Relaxed structures: Pnma Co2Si(100) on Im-3m W(110)

3 cells of Co2Si(100) on 11 of W(110), with [001] along [3-3-1]; the film is strained by +3.3% and −2.0% in the plane and −0.3% along its normal. The learned potential PET-MAD placed the film on the substrate, for up to three pairs of terminations. DFT then relaxed up to 6 Å on each side of the interface, with the rest of the substrate held and the rest of the film rigid, and the same atoms of each slab alone.

The interface (60 Co, 30 Si and 66 W atoms), relaxed in r2SCAN+rVV10:
156
Lattice="-6.3832 2.5792 0 -4.5594 -10.3168 0 0 0 38.4" pbc="T T F"
W -6.382 -9.024 7.327
W -10.03 -6.445 7.327
W -7.294 -6.445 7.327
W -4.559 -6.445 7.327
W -8.206 -3.866 7.327
W -5.47 -3.866 7.327
W -2.735 -3.866 7.327
W -6.382 -1.287 7.327
W -3.647 -1.287 7.327
W -0.911 -1.287 7.327
W -4.559 1.292 7.327
W -4.558 -10.315 9.478
W -8.206 -7.736 9.478
W -5.47 -7.736 9.478
W -9.118 -5.157 9.478
W -6.382 -5.157 9.478
W -3.646 -5.157 9.478
W -7.294 -2.578 9.478
W -4.558 -2.578 9.478
W -1.823 -2.578 9.478
W -5.47 0.001 9.478
W -2.734 0.001 9.478
W -6.383 -9.027 11.706
W -10.031 -6.448 11.706
W -7.295 -6.448 11.706
W -4.559 -6.448 11.706
W -8.207 -3.869 11.706
W -5.471 -3.869 11.706
W -2.736 -3.869 11.706
W -6.383 -1.29 11.706
W -3.647 -1.29 11.706
W -0.912 -1.29 11.706
W -4.559 1.29 11.706
W -6.394 -5.165 13.943
W -3.659 -5.158 13.932
W -7.3 -2.574 13.92
W -4.558 -2.571 13.922
W -1.827 -2.564 13.936
W -5.466 0.018 13.939
W -4.559 -10.307 13.962
W -8.209 -7.733 13.969
W -5.477 -7.736 13.964
W -9.131 -5.16 13.95
W -2.732 0.018 13.955
W -5.475 -3.873 16.121
W -2.751 -3.873 16.141
W -8.231 -3.846 16.134
W -6.371 -1.259 16.109
W -6.378 -9.019 16.244
W -10.045 -6.424 16.226
W -7.298 -6.44 16.209
W -4.583 -6.435 16.233
W -3.649 -1.279 16.157
W -0.907 -1.281 16.199
W -4.556 1.31 16.228
W -7.24 -2.518 18.225
W -1.862 -2.663 18.335
W -4.606 -2.587 18.299
W -8.191 -7.742 18.446
W -6.423 -5.079 18.402
W -9.067 -5.017 18.379
W -2.764 -0.101 18.431
W -4.56 -10.282 18.478
W -3.719 -5.111 18.514
W -5.464 0.019 18.462
W -5.481 -7.714 18.581
Co -0.89 -1.54 20.143
Co -9.691 -6.288 20.173
Co -8.26 -2.789 20.197
Co -3.561 -2.183 20.347
Co -6.793 -9.273 20.357
Co -5.418 -5.846 20.407
Co -6.123 -1.361 20.51
Co -4.799 1.657 20.517
Si -5.731 -3.562 20.771
Si -7.414 -7.171 21.041
Si -3.438 -6.742 20.997
Co -7.645 -4.941 20.999
Si -1.8 -3.278 21.247
Si -4.834 -10.091 21.315
Si -4.26 -0.26 21.416
Co -3.739 -4.476 21.6
Co -5.236 -7.904 21.716
Co -2.239 -0.946 22.036
Co -6.313 0.596 22.332
Co -9.316 -6.31 22.43
Co -7.739 -2.784 22.408
Co -4.483 -2.295 22.609
Co -7.417 -8.942 22.659
Co -5.885 -5.604 22.695
Co -3.616 -6.545 23.303
Co -2.15 -3.117 23.433
Co -5.149 -9.945 23.484
Si -9.432 -8.271 23.534
Si -7.879 -4.801 23.491
Si -6.376 -1.366 23.526
Si -5.484 -7.757 23.944
Si -4.009 -4.385 23.865
Co -4.483 -0.128 24.007
Co -7.586 -6.939 24.15
Co -6.084 -3.535 24.166
Si -2.369 -0.963 24.199
Co -9.815 -6.052 24.774
Co -8.331 -2.656 24.758
Co -6.708 0.765 24.761
Co -6.963 -9.196 25.102
Co -5.419 -5.788 25.107
Co -3.95 -2.383 25.085
Co -9.192 -8.331 25.781
Co -7.672 -4.892 25.781
Co -6.152 -1.453 25.781
Si -4.931 -10.074 25.904
Si -3.411 -6.635 25.904
Si -1.891 -3.196 25.904
Si -7.362 -7.061 26.373
Si -5.842 -3.622 26.373
Si -4.322 -0.183 26.373
Co -5.24 -7.912 26.529
Co -3.72 -4.473 26.529
Co -2.2 -1.034 26.529
Co -9.415 -6.199 27.166
Co -7.895 -2.76 27.166
Co -6.375 0.679 27.166
Co -7.365 -9.092 27.485
Co -5.845 -5.653 27.485
Co -4.326 -2.214 27.485
Co -5.17 -9.963 28.192
Si -9.422 -8.232 28.188
Co -3.65 -6.524 28.192
Si -7.902 -4.793 28.188
Co -2.13 -3.085 28.192
Si -6.382 -1.354 28.188
Si -5.433 -7.816 28.824
Co -7.59 -6.958 28.777
Si -3.913 -4.378 28.824
Co -6.07 -3.519 28.777
Si -2.393 -0.939 28.824
Co -4.55 -0.08 28.777
Co -9.748 -6.085 29.616
Co -8.228 -2.646 29.616
Co -6.709 0.793 29.616
Co -7.047 -9.189 29.907
Co -5.528 -5.75 29.907
Co -4.008 -2.312 29.907
Co -9.19 -8.33 30.388
Co -7.67 -4.891 30.388
Co -6.15 -1.453 30.388
Si -4.96 -10.043 30.591
Si -3.441 -6.604 30.591
Si -1.921 -3.165 30.591
Si -7.358 -7.058 30.997
Si -5.838 -3.619 30.997
Si -4.318 -0.18 30.997
Co -5.276 -7.879 31.135
Co -3.756 -4.44 31.135
Co -2.236 -1.001 31.135

The strained slab of Pnma Co2Si(100) alone (60 Co and 30 Si atoms), relaxed in r2SCAN+rVV10:
90
Lattice="-6.3832 2.5792 0 -4.5594 -10.3168 0 0 0 24" pbc="T T F"
Co -9.617 -6.156 6.521
Co -8.097 -2.718 6.521
Co -6.577 0.722 6.521
Co -7.1 -9.198 6.726
Co -5.582 -5.758 6.726
Co -4.062 -2.321 6.726
Si -5.038 -10.025 7.245
Si -3.52 -6.585 7.244
Si -1.999 -3.147 7.244
Si -7.388 -7.053 7.463
Si -5.869 -3.614 7.464
Si -4.347 -0.175 7.463
Co -9.295 -8.296 7.582
Co -7.777 -4.857 7.583
Co -6.256 -1.418 7.583
Co -5.262 -7.895 8.007
Co -3.742 -4.456 8.007
Co -2.222 -1.017 8.006
Co -9.431 -6.189 8.762
Co -7.91 -2.749 8.762
Co -6.391 0.69 8.762
Co -7.41 -9.056 9.005
Co -5.891 -5.616 9.005
Co -4.37 -2.177 9.005
Co -5.182 -9.951 9.636
Co -3.662 -6.513 9.635
Co -2.142 -3.074 9.635
Si -9.439 -8.216 9.864
Si -7.92 -4.777 9.864
Si -6.399 -1.338 9.864
Si -5.494 -7.784 10.248
Si -3.974 -4.345 10.248
Si -2.454 -0.906 10.247
Co -7.599 -6.947 10.418
Co -6.078 -3.507 10.418
Co -4.559 -0.068 10.419
Co -9.851 -6.05 11.078
Co -8.331 -2.612 11.078
Co -6.812 0.827 11.078
Co -6.945 -9.215 11.397
Co -5.425 -5.777 11.397
Co -3.905 -2.337 11.397
Co -9.194 -8.31 12.086
Co -7.674 -4.871 12.086
Co -6.155 -1.432 12.086
Si -4.934 -10.053 12.209
Si -3.414 -6.614 12.209
Si -1.894 -3.175 12.209
Si -7.365 -7.04 12.678
Si -5.845 -3.601 12.678
Si -4.325 -0.162 12.678
Co -5.243 -7.891 12.834
Co -3.723 -4.452 12.834
Co -2.203 -1.013 12.834
Co -9.417 -6.178 13.47
Co -7.897 -2.739 13.47
Co -6.378 0.7 13.47
Co -7.368 -9.071 13.79
Co -5.848 -5.632 13.79
Co -4.328 -2.193 13.79
Co -5.172 -9.942 14.497
Si -9.424 -8.21 14.493
Co -3.652 -6.503 14.497
Si -7.904 -4.771 14.493
Co -2.132 -3.064 14.497
Si -6.385 -1.333 14.493
Si -5.435 -7.795 15.129
Co -7.592 -6.937 15.082
Si -3.915 -4.356 15.129
Co -6.073 -3.498 15.082
Si -2.396 -0.917 15.129
Co -4.553 -0.059 15.082
Co -9.751 -6.063 15.921
Co -8.231 -2.624 15.921
Co -6.711 0.815 15.921
Co -7.05 -9.168 16.212
Co -5.53 -5.729 16.212
Co -4.01 -2.29 16.212
Co -9.192 -8.309 16.693
Co -7.673 -4.87 16.693
Co -6.153 -1.431 16.693
Si -4.963 -10.022 16.895
Si -3.443 -6.583 16.895
Si -1.923 -3.144 16.895
Si -7.361 -7.037 17.302
Si -5.841 -3.598 17.302
Si -4.321 -0.159 17.302
Co -5.278 -7.858 17.439
Co -3.758 -4.419 17.439
Co -2.239 -0.98 17.439

The interface (60 Co, 30 Si and 66 W atoms), relaxed in r2SCAN+rVV10:
156
Lattice="-6.3832 2.5792 0 -4.5594 -10.3168 0 0 0 38.4" pbc="T T F"
W -6.382 -9.024 7.252
W -10.03 -6.445 7.252
W -7.294 -6.445 7.252
W -4.559 -6.445 7.252
W -8.206 -3.866 7.252
W -5.47 -3.866 7.252
W -2.735 -3.866 7.252
W -6.382 -1.287 7.252
W -3.647 -1.287 7.252
W -0.911 -1.287 7.252
W -4.559 1.292 7.252
W -4.558 -10.315 9.403
W -8.206 -7.736 9.403
W -5.47 -7.736 9.403
W -9.118 -5.157 9.403
W -6.382 -5.157 9.403
W -3.646 -5.157 9.403
W -7.294 -2.578 9.403
W -4.558 -2.578 9.403
W -1.823 -2.578 9.403
W -5.47 0.001 9.403
W -2.734 0.001 9.403
W -6.383 -9.027 11.631
W -10.031 -6.448 11.631
W -7.295 -6.448 11.631
W -4.559 -6.448 11.631
W -8.207 -3.869 11.631
W -5.471 -3.869 11.631
W -2.736 -3.869 11.631
W -6.383 -1.29 11.631
W -3.647 -1.29 11.631
W -0.912 -1.29 11.631
W -4.559 1.29 11.631
W -10.938 -7.738 13.871
W -8.2 -7.739 13.876
W -5.469 -7.742 13.871
W -9.114 -5.159 13.866
W -6.379 -5.158 13.869
W -3.655 -5.159 13.864
W -7.291 -2.579 13.866
W -4.56 -2.575 13.868
W -1.818 -2.579 13.866
W -5.468 -0.001 13.867
W -2.735 0.001 13.87
W -6.367 -9.033 16.134
W -10.035 -6.456 16.107
W -4.554 -6.453 16.085
W -7.287 -6.447 16.108
W -8.191 -3.866 16.091
W -5.483 -3.858 16.134
W -2.751 -3.861 16.055
W -6.359 -1.295 16.108
W -3.649 -1.285 16.124
W -0.921 -1.277 16.086
W -4.528 1.289 16.099
W -3.615 -5.115 18.22
W -1.909 -2.588 18.211
W -5.423 0.01 18.238
W -8.164 -7.775 18.306
W -9.107 -5.182 18.307
W -6.398 -5.144 18.328
W -6.418 2.495 18.312
W -5.421 -7.673 18.354
W -7.275 -2.486 18.351
W -2.73 -0.015 18.509
W -4.553 -2.628 18.58
Co -9.944 -6.732 20.032
Co -8.518 -3.633 20.033
Co -6.933 -0.044 20.083
Co -6.026 -8.661 20.416
Co -4.488 -5.191 20.432
Co -2.837 -1.745 20.496
Si -2.565 -3.955 20.552
Si -6.465 -4.249 20.745
Si -4.865 -0.873 20.675
Si -7.979 -7.658 20.816
Si -4.144 -7.32 20.985
Si -1.06 -0.456 20.969
Co -5.291 1.363 21.201
Co -6.871 -2.086 21.268
Co -8.383 -5.516 21.474
Co -4.625 -3.037 21.748
Co -6.189 -6.463 21.83
Co -3.15 0.416 21.836
Co -2.698 -5.786 22.249
Co -4.243 -9.324 22.259
Co -1.209 -2.442 22.302
Co -5.345 -0.752 22.872
Si -6.25 -8.464 22.995
Co -8.382 -7.636 22.983
Si -4.715 -5.002 23
Co -6.835 -4.166 22.95
Si -3.224 -1.582 22.995
Si -7.184 -1.996 23.512
Si -5.667 1.416 23.464
Co -4.395 -7.187 23.584
Si -8.668 -5.447 23.631
Co -1.378 -0.314 23.632
Co -2.9 -3.724 23.658
Co -5.112 -2.848 24.238
Co -6.609 -6.312 24.257
Co -3.615 0.553 24.253
Co -10.182 -6.879 24.646
Co -8.65 -3.407 24.643
Co -7.118 0.013 24.651
Co -6.008 -8.554 25.271
Co -4.493 -5.115 25.274
Co -2.968 -1.67 25.28
Si -8.129 -7.716 25.408
Si -6.609 -4.277 25.408
Si -5.089 -0.838 25.408
Si -4.177 -7.286 25.896
Si -2.657 -3.847 25.896
Si -1.137 -0.408 25.896
Co -8.438 -5.545 26.02
Co -6.918 -2.106 26.02
Co -5.398 1.333 26.02
Co -6.223 -6.422 26.647
Co -4.704 -2.983 26.647
Co -3.184 0.456 26.647
Co -4.188 -9.311 27.015
Co -2.669 -5.872 27.015
Co -1.149 -2.433 27.015
Si -6.242 -8.45 27.709
Co -8.367 -7.609 27.694
Si -4.723 -5.011 27.709
Co -6.848 -4.17 27.694
Si -3.203 -1.572 27.709
Co -5.328 -0.731 27.694
Co -4.437 -7.17 28.339
Si -8.699 -5.437 28.277
Co -2.917 -3.731 28.339
Si -7.179 -1.998 28.277
Co -1.398 -0.292 28.339
Si -5.659 1.441 28.277
Co -6.643 -6.287 29.01
Co -5.123 -2.848 29.01
Co -3.603 0.591 29.01
Co -10.229 -6.84 29.459
Co -8.709 -3.401 29.459
Co -7.189 0.038 29.459
Co -6.02 -8.555 29.94
Co -4.5 -5.116 29.94
Co -2.98 -1.677 29.94
Si -8.101 -7.717 30.34
Si -6.581 -4.278 30.34
Si -5.061 -0.839 30.34
Si -4.17 -7.292 30.613
Co -8.443 -5.537 30.603
Si -2.65 -3.853 30.613
Co -6.923 -2.097 30.603
Si -1.13 -0.414 30.613
Co -5.404 1.341 30.603
Co -6.236 -6.444 31.203
Co -4.716 -3.006 31.203
Co -3.196 0.433 31.203

The strained slab of Pnma Co2Si(100) alone (60 Co and 30 Si atoms), relaxed in r2SCAN+rVV10:
90
Lattice="-6.3832 2.5792 0 -4.5594 -10.3168 0 0 0 25.6" pbc="T T F"
Co -10.135 -6.886 7.241
Co -8.614 -3.447 7.242
Co -7.095 -0.008 7.241
Co -5.961 -8.575 7.827
Si -8.074 -7.733 7.794
Co -4.441 -5.136 7.827
Si -6.554 -4.294 7.794
Co -2.922 -1.697 7.827
Si -5.035 -0.856 7.794
Si -4.155 -7.294 8.173
Si -2.635 -3.855 8.173
Si -1.116 -0.416 8.173
Co -8.439 -5.542 8.487
Co -6.919 -2.103 8.487
Co -5.399 1.335 8.487
Co -6.282 -6.411 8.979
Co -4.762 -2.972 8.979
Co -3.242 0.467 8.979
Co -4.175 -9.315 9.443
Co -2.655 -5.876 9.443
Co -1.135 -2.437 9.443
Si -6.251 -8.458 10.144
Co -8.368 -7.613 10.084
Si -4.731 -5.019 10.144
Co -6.848 -4.174 10.084
Si -3.211 -1.58 10.144
Co -5.328 -0.736 10.084
Co -4.401 -7.189 10.74
Si -8.662 -5.451 10.714
Co -2.881 -3.751 10.74
Si -7.142 -2.013 10.715
Co -1.361 -0.311 10.74
Si -5.622 1.426 10.714
Co -6.612 -6.307 11.402
Co -5.092 -2.868 11.402
Co -3.572 0.571 11.402
Co -10.141 -6.866 11.806
Co -8.621 -3.427 11.806
Co -7.101 0.012 11.806
Co -5.981 -8.559 12.416
Co -4.461 -5.12 12.416
Co -2.941 -1.681 12.416
Si -8.102 -7.721 12.561
Si -6.582 -4.282 12.561
Si -5.062 -0.843 12.561
Si -4.15 -7.291 13.048
Si -2.63 -3.852 13.048
Si -1.11 -0.413 13.048
Co -8.411 -5.55 13.172
Co -6.891 -2.111 13.172
Co -5.371 1.328 13.172
Co -6.197 -6.427 13.8
Co -4.677 -2.988 13.8
Co -3.157 0.451 13.8
Co -4.161 -9.316 14.168
Co -2.642 -5.877 14.168
Co -1.122 -2.438 14.168
Co -8.34 -7.614 14.847
Co -6.821 -4.175 14.847
Co -5.301 -0.736 14.847
Si -6.215 -8.455 14.862
Si -4.696 -5.016 14.862
Si -3.176 -1.577 14.862
Si -8.672 -5.442 15.43
Si -7.152 -2.003 15.43
Si -5.632 1.436 15.43
Co -4.41 -7.174 15.492
Co -2.891 -3.735 15.492
Co -1.371 -0.296 15.492
Co -6.616 -6.292 16.163
Co -5.096 -2.853 16.163
Co -3.576 0.586 16.163
Co -10.202 -6.844 16.611
Co -8.682 -3.405 16.611
Co -7.163 0.033 16.611
Co -5.993 -8.56 17.093
Co -4.473 -5.121 17.093
Co -2.953 -1.682 17.093
Si -8.074 -7.722 17.493
Si -6.554 -4.283 17.493
Si -5.034 -0.844 17.493
Si -4.143 -7.297 17.765
Co -8.416 -5.541 17.756
Si -2.623 -3.858 17.765
Co -6.896 -2.102 17.756
Si -1.103 -0.419 17.765
Co -5.377 1.337 17.756
Co -6.209 -6.449 18.355
Co -4.689 -3.01 18.355
Co -3.169 0.429 18.355

The interface (60 Co, 30 Si and 66 W atoms), relaxed in r2SCAN+rVV10:
156
Lattice="-6.3832 2.5792 0 -4.5594 -10.3168 0 0 0 38.4" pbc="T T F"
W -6.382 -9.024 7.305
W -10.03 -6.445 7.305
W -7.294 -6.445 7.305
W -4.559 -6.445 7.305
W -8.206 -3.866 7.305
W -5.47 -3.866 7.305
W -2.735 -3.866 7.305
W -6.382 -1.287 7.305
W -3.647 -1.287 7.305
W -0.911 -1.287 7.305
W -4.559 1.292 7.305
W -4.558 -10.315 9.456
W -8.206 -7.736 9.456
W -5.47 -7.736 9.456
W -9.118 -5.157 9.456
W -6.382 -5.157 9.456
W -3.646 -5.157 9.456
W -7.294 -2.578 9.456
W -4.558 -2.578 9.456
W -1.823 -2.578 9.456
W -5.47 0.001 9.456
W -2.734 0.001 9.456
W -6.383 -9.027 11.684
W -10.031 -6.448 11.684
W -7.295 -6.448 11.684
W -4.559 -6.448 11.684
W -8.207 -3.869 11.684
W -5.471 -3.869 11.684
W -2.736 -3.869 11.684
W -6.383 -1.29 11.684
W -3.647 -1.29 11.684
W -0.912 -1.29 11.684
W -4.559 1.29 11.684
W -8.211 -7.737 13.947
W -5.475 -7.742 13.944
W -9.131 -5.171 13.936
W -6.395 -5.168 13.915
W -3.648 -5.168 13.91
W -7.304 -2.583 13.901
W -4.554 -2.57 13.894
W -1.817 -2.571 13.911
W -5.47 0.013 13.92
W -2.725 0.015 13.935
W -10.938 -7.731 13.952
W -8.246 -3.871 16.144
W -5.481 -3.877 16.062
W -2.731 -3.869 16.113
W -6.385 -1.271 16.095
W -3.633 -1.293 16.102
W -6.378 -9.052 16.205
W -4.557 -6.46 16.173
W -7.318 -6.437 16.18
W -0.89 -1.292 16.212
W -4.57 1.307 16.209
W -10.04 -6.446 16.266
W -4.593 -2.608 18.179
W -6.355 -5.054 18.262
W -7.307 -2.568 18.262
W -8.161 -7.679 18.406
W -5.526 -7.742 18.385
W -3.647 -5.106 18.392
W -1.792 -2.615 18.389
W -2.79 -0.108 18.363
W -5.466 -0.045 18.393
W -9.178 -5.14 18.606
W -6.369 2.567 18.714
Co -6.611 -9.398 20.287
Co -5.029 -6.233 20.254
Co -3.621 -2.743 20.273
Si -5.913 -1.939 20.329
Si -4.383 1.351 20.34
Si -7.269 -5.64 20.419
Co -7.753 -3.408 20.495
Si -1.863 -1.319 20.657
Si -4.71 -8.363 20.769
Co -9.122 -6.786 20.819
Co -6.264 0.242 20.827
Si -3.357 -4.892 20.921
Co -5.504 -4.055 21.425
Co -3.924 -0.621 21.424
Co -6.886 -7.504 21.588
Co -1.789 -3.577 21.788
Co -0.313 -0.061 21.8
Co -3.292 -7 21.851
Si -5.372 -6.104 22.62
Co -7.505 -5.261 22.605
Si -3.872 -2.704 22.631
Co -5.94 -1.783 22.556
Co -4.483 1.607 22.558
Si -2.371 0.73 22.659
Si -7.809 -3.079 22.951
Si -9.348 -6.544 23.111
Co -5.085 -8.283 23.227
Co -3.561 -4.858 23.237
Co -2.037 -1.438 23.163
Si -6.282 0.345 23.161
Co -7.31 -7.401 23.921
Co -5.785 -3.926 23.867
Co -4.221 -0.508 23.891
Co -9.293 -4.516 24.237
Co -7.77 -1.1 24.213
Co -6.273 2.369 24.228
Co -5.151 -6.207 24.879
Co -3.622 -2.782 24.88
Co -2.109 0.662 24.906
Si -7.26 -5.366 25.034
Si -5.736 -1.931 25.031
Si -4.234 1.504 25.027
Si -4.833 -8.384 25.495
Si -3.313 -4.946 25.495
Si -1.793 -1.507 25.495
Co -9.094 -6.643 25.619
Co -7.574 -3.204 25.619
Co -6.054 0.235 25.619
Co -6.861 -7.534 26.29
Co -5.341 -4.095 26.29
Co -3.822 -0.656 26.29
Co -3.365 -6.957 26.603
Co -1.845 -3.518 26.603
Co -0.325 -0.08 26.603
Co -7.492 -5.272 27.265
Co -5.972 -1.833 27.265
Co -4.453 1.606 27.265
Si -5.379 -6.112 27.421
Si -3.859 -2.673 27.421
Si -2.339 0.766 27.421
Si -9.344 -6.538 27.822
Si -7.824 -3.099 27.822
Si -6.305 0.339 27.822
Co -5.085 -8.274 28.072
Co -3.565 -4.835 28.072
Co -2.046 -1.396 28.072
Co -7.332 -7.373 28.681
Co -5.812 -3.934 28.681
Co -4.292 -0.495 28.681
Co -9.307 -4.525 28.924
Co -7.787 -1.086 28.924
Co -6.267 2.353 28.924
Co -5.172 -6.213 29.684
Co -3.653 -2.775 29.684
Co -2.133 0.664 29.684
Co -9.213 -6.617 30.141
Co -7.694 -3.178 30.141
Co -6.174 0.261 30.141
Si -7.285 -5.379 30.18
Si -5.765 -1.94 30.18
Si -4.245 1.499 30.18
Si -4.958 -8.342 30.428
Si -3.438 -4.903 30.428
Si -1.918 -1.464 30.428
Co -7.025 -7.512 30.94
Co -5.505 -4.073 30.94
Co -3.985 -0.634 30.94
Co -3.121 -7.064 31.138
Co -1.602 -3.625 31.138
Co -0.082 -0.186 31.138

The strained slab of Pnma Co2Si(100) alone (60 Co and 30 Si atoms), relaxed in r2SCAN+rVV10:
90
Lattice="-6.3832 2.5792 0 -4.5594 -10.3168 0 0 0 24" pbc="T T F"
Co -5.179 -6.207 6.564
Co -3.66 -2.768 6.564
Co -2.139 0.671 6.564
Si -7.25 -5.386 6.681
Si -5.73 -1.947 6.681
Si -4.21 1.492 6.681
Si -4.862 -8.373 7.054
Si -3.342 -4.935 7.054
Si -1.822 -1.496 7.054
Co -9.093 -6.657 7.305
Co -7.573 -3.218 7.305
Co -6.054 0.221 7.305
Co -6.95 -7.513 7.793
Co -5.431 -4.074 7.793
Co -3.911 -0.635 7.793
Co -3.26 -6.991 8.069
Co -1.74 -3.552 8.069
Co -0.221 -0.113 8.069
Si -5.333 -6.144 8.856
Co -7.481 -5.284 8.913
Si -3.813 -2.705 8.856
Co -5.961 -1.845 8.913
Si -2.293 0.734 8.856
Co -4.441 1.594 8.913
Co -5.061 -8.29 9.489
Si -9.323 -6.554 9.489
Co -3.541 -4.851 9.489
Si -7.803 -3.115 9.49
Co -2.021 -1.412 9.489
Si -6.284 0.323 9.49
Co -7.268 -7.409 10.195
Co -5.748 -3.97 10.195
Co -4.228 -0.531 10.195
Co -9.318 -4.52 10.524
Co -7.798 -1.081 10.524
Co -6.279 2.358 10.524
Co -5.152 -6.223 11.154
Co -3.632 -2.784 11.154
Co -2.112 0.655 11.154
Si -7.262 -5.379 11.334
Si -5.742 -1.94 11.334
Si -4.222 1.499 11.334
Si -4.835 -8.391 11.792
Si -3.315 -4.952 11.792
Si -1.795 -1.513 11.792
Co -9.096 -6.649 11.916
Co -7.576 -3.21 11.916
Co -6.056 0.229 11.916
Co -6.863 -7.54 12.587
Co -5.343 -4.101 12.587
Co -3.823 -0.662 12.587
Co -3.366 -6.964 12.901
Co -1.847 -3.525 12.901
Co -0.327 -0.086 12.901
Co -7.494 -5.279 13.562
Co -5.974 -1.84 13.562
Co -4.454 1.599 13.562
Si -5.381 -6.118 13.719
Si -3.861 -2.679 13.719
Si -2.341 0.759 13.719
Si -9.346 -6.545 14.119
Si -7.826 -3.106 14.119
Si -6.306 0.333 14.119
Co -5.087 -8.28 14.37
Co -3.567 -4.842 14.37
Co -2.047 -1.403 14.37
Co -7.334 -7.379 14.979
Co -5.814 -3.94 14.979
Co -4.294 -0.501 14.979
Co -9.309 -4.532 15.222
Co -7.789 -1.093 15.222
Co -6.269 2.346 15.222
Co -5.174 -6.22 15.982
Co -3.654 -2.781 15.982
Co -2.135 0.658 15.982
Co -9.215 -6.623 16.439
Co -7.695 -3.184 16.439
Co -6.176 0.255 16.439
Si -7.287 -5.385 16.478
Si -5.767 -1.946 16.478
Si -4.247 1.493 16.478
Si -4.959 -8.348 16.725
Si -3.439 -4.909 16.725
Si -1.92 -1.47 16.725
Co -7.027 -7.518 17.238
Co -5.507 -4.079 17.238
Co -3.987 -0.64 17.238
Co -9.506 -4.491 17.436
Co -7.987 -1.052 17.436
Co -6.467 2.387 17.436
